Relaxed crystal structures

ZrPtGa2 (Cmcm), relaxed in r2SCAN:
{"group": "Cmcm", "cell": {"a": 4.245, "b": 9.88, "c": 6.408}, "sites": [["Zr", "4c", 0, 0.0799, 0.25], ["Pt", "4c", 0, 0.7934, 0.25], ["Ga", "8f", 0, 0.3754, 0.0489]]}

ScPtGa2 (Cmcm), relaxed in r2SCAN:
{"group": "Cmcm", "cell": {"a": 4.231, "b": 9.756, "c": 6.536}, "sites": [["Sc", "4c", 0, 0.0841, 0.25], ["Pt", "4c", 0, 0.7974, 0.25], ["Ga", "8f", 0, 0.3714, 0.0487]]}

ZrIrGa2 (Cmcm), relaxed in r2SCAN:
{"group": "Cmcm", "cell": {"a": 4.238, "b": 9.723, "c": 6.45}, "sites": [["Zr", "4c", 0, 0.0851, 0.25], ["Ir", "4c", 0, 0.7988, 0.25], ["Ga", "8f", 0, 0.3703, 0.049]]}

MgPtGa2 (Cmcm), relaxed in r2SCAN:
{"group": "Cmcm", "cell": {"a": 3.975, "b": 9.223, "c": 7.428}, "sites": [["Mg", "4c", 0, 0.0727, 0.25], ["Pt", "4c", 0, 0.7856, 0.25], ["Ga", "8f", 0, 0.361, 0.0479]]}

MgCuGa2 (Cmcm), relaxed in r2SCAN:
{"group": "Cmcm", "cell": {"a": 4.058, "b": 9.305, "c": 6.741}, "sites": [["Mg", "4c", 0, 0.0727, 0.25], ["Cu", "4c", 0, 0.7866, 0.25], ["Ga", "8f", 0, 0.3635, 0.0544]]}

CaPtGa2 (Cmcm), relaxed in r2SCAN:
{"group": "Cmcm", "cell": {"a": 4.258, "b": 10.267, "c": 6.984}, "sites": [["Ca", "4c", 0, 0.071, 0.25], ["Pt", "4c", 0, 0.7888, 0.25], ["Ga", "8f", 0, 0.3546, 0.0553]]}

CaNiGa2 (Cmcm), relaxed in r2SCAN:
{"group": "Cmcm", "cell": {"a": 4.012, "b": 10.402, "c": 6.889}, "sites": [["Ca", "4c", 0, 0.055, 0.25], ["Ni", "4c", 0, 0.7814, 0.25], ["Ga", "8f", 0, 0.3345, 0.0575]]}

LaPtGa2 (Cmcm), relaxed in r2SCAN:
{"group": "Cmcm", "cell": {"a": 4.33, "b": 11.085, "c": 6.885}, "sites": [["La", "4c", 0, 0.0687, 0.25], ["Pt", "4c", 0, 0.7879, 0.25], ["Ga", "8f", 0, 0.3481, 0.058]]}

PrPtGa2 (Cmcm), relaxed in r2SCAN:
{"group": "Cmcm", "cell": {"a": 4.351, "b": 10.816, "c": 6.799}, "sites": [["Pr", "4c", 0, 0.0736, 0.25], ["Pt", "4c", 0, 0.7903, 0.25], ["Ga", "8f", 0, 0.3546, 0.0567]]}

PrPdGa2 (Cmcm), relaxed in r2SCAN:
{"group": "Cmcm", "cell": {"a": 4.551, "b": 10.404, "c": 6.666}, "sites": [["Pr", "4c", 0, 0.0935, 0.25], ["Pd", "4c", 0, 0.8028, 0.25], ["Ga", "8f", 0, 0.3732, 0.0582]]}

MgCuGa2 (Pnma), relaxed in r2SCAN:
{"group": "Pnma", "cell": {"a": 7.514, "b": 6.776, "c": 5.091}, "sites": [["Mg", "4c", 0.0276, 0.25, 0.1013], ["Cu", "4c", 0.4014, 0.25, 0.9035], ["Ga", "8d", 0.1886, 0.056, 0.6224]]}

MgCuGa2 (P4/mmm), relaxed in r2SCAN:
{"group": "P4/mmm", "cell": {"a": 2.87, "c": 7.599}, "sites": [["Cu", "1a", 0, 0, 0], ["Mg", "1b", 0, 0, 0.5], ["Ga", "2h", 0.5, 0.5, 0.2186]]}
